Relaxed crystal structures

BaSi6 (Cmcm), relaxed in r2SCAN:
{"group": "Cmcm", "cell": {"a": 4.448, "b": 10.472, "c": 12.054}, "sites": [["Ba", "4c", 0, 0.2214, 0.25], ["Si", "8f", 0, 0.0615, 0.6482], ["Si", "8f", 0, 0.2538, 0.538], ["Si", "8f", 0, 0.4771, 0.5971]]}

Ba7Ca (Im-3m), relaxed in r2SCAN:
{"group": "Im-3m", "cell": {"a": 9.959}, "sites": [["Ca", "2a", 0, 0, 0], ["Ba", "6b", 0, 0.5, 0.5], ["Ba", "8c", 0.25, 0.25, 0.25]]}

Ba7Sr (Im-3m), relaxed in r2SCAN:
{"group": "Im-3m", "cell": {"a": 10.072}, "sites": [["Sr", "2a", 0, 0, 0], ["Ba", "6b", 0, 0.5, 0.5], ["Ba", "8c", 0.25, 0.25, 0.25]]}

KBa7 (Im-3m), relaxed in r2SCAN:
{"group": "Im-3m", "cell": {"a": 10.203}, "sites": [["K", "2a", 0, 0, 0], ["Ba", "6b", 0, 0.5, 0.5], ["Ba", "8c", 0.25, 0.25, 0.25]]}

Ba7Sr (Cmmm), relaxed in r2SCAN:
{"group": "Cmmm", "cell": {"a": 5.068, "b": 7.099, "c": 28.436}, "sites": [["Sr", "2a", 0, 0, 0], ["Ba", "4l", 0, 0.5, 0.1216], ["Ba", "4k", 0, 0, 0.2476], ["Ba", "4l", 0, 0.5, 0.3738], ["Ba", "2d", 0, 0, 0.5]]}

Ba7Sr (P4/mmm), relaxed in r2SCAN:
{"group": "P4/mmm", "cell": {"a": 10.057, "c": 5.046}, "sites": [["Sr", "1a", 0, 0, 0], ["Ba", "1c", 0.5, 0.5, 0], ["Ba", "2f", 0, 0.5, 0], ["Ba", "4k", 0.2477, 0.2477, 0.5]]}
